Relaxed structures: Ca2IrAlO6

In Ca2IrAlO6, every Ir atom was replaced by Co or Rh. Each began in the structure of Ca2IrAlO6, and the atoms and the lattice relaxed within its symmetry.

Ca2CoAlO6 (C2/m), spin-polarized, relaxed in PBEsol (VASP):
{"group": "C2/m", "cell": {"a": 8.985, "b": 5.181, "c": 5.261, "beta": 125.53}, "sites": [["Al", "2a", 0, 0, 0], ["Ca", "4i", 0.2497, 0, 0.7447], ["Co", "2d", 0, 0.5, 0.5], ["O", "4i", 0.248, 0.5, 0.8158], ["O", "8j", 0.0362, 0.2516, 0.2896]]}

Ca2RhAlO6 (C2/m), spin-polarized, relaxed in PBEsol (VASP) (doubtful):
{"group": "C2/m", "cell": {"a": 9.179, "b": 5.302, "c": 5.366, "beta": 125.68}, "sites": [["Al", "2a", 0, 0, 0], ["Ca", "4i", 0.2495, 0.5, 0.2593], ["O", "4i", 0.2455, 0, 0.1633], ["O", "8j", 0.0443, 0.2459, 0.2904], ["Rh", "2d", 0, 0.5, 0.5]]}

Ca2CoAlO6 (C2/m), held on the lattice of Ca2IrAlO6, spin-polarized, relaxed in r2SCAN (VASP):
{"group": "C2/m", "cell": {"a": 9.255, "b": 5.341, "c": 5.408, "beta": 125.6}, "sites": [["Al", "2a", 0, 0, 0], ["Ca", "4i", 0.2497, 0.5, 0.2446], ["Co", "2d", 0, 0.5, 0.5], ["O", "4i", 0.2493, 0.5, 0.6844], ["O", "8j", 0.0338, 0.2522, 0.78]]}

Ca2CoAlO6 (C2/m), held on the lattice of Ca2IrAlO6, spin-polarized, relaxed in PBEsol (VASP):
{"group": "C2/m", "cell": {"a": 9.232, "b": 5.323, "c": 5.387, "beta": 125.69}, "sites": [["Al", "2a", 0, 0, 0], ["Ca", "4i", 0.2499, 0.5, 0.2435], ["Co", "2d", 0, 0.5, 0.5], ["O", "4i", 0.2478, 0.5, 0.6794], ["O", "8j", 0.0366, 0.2522, 0.7828]]}
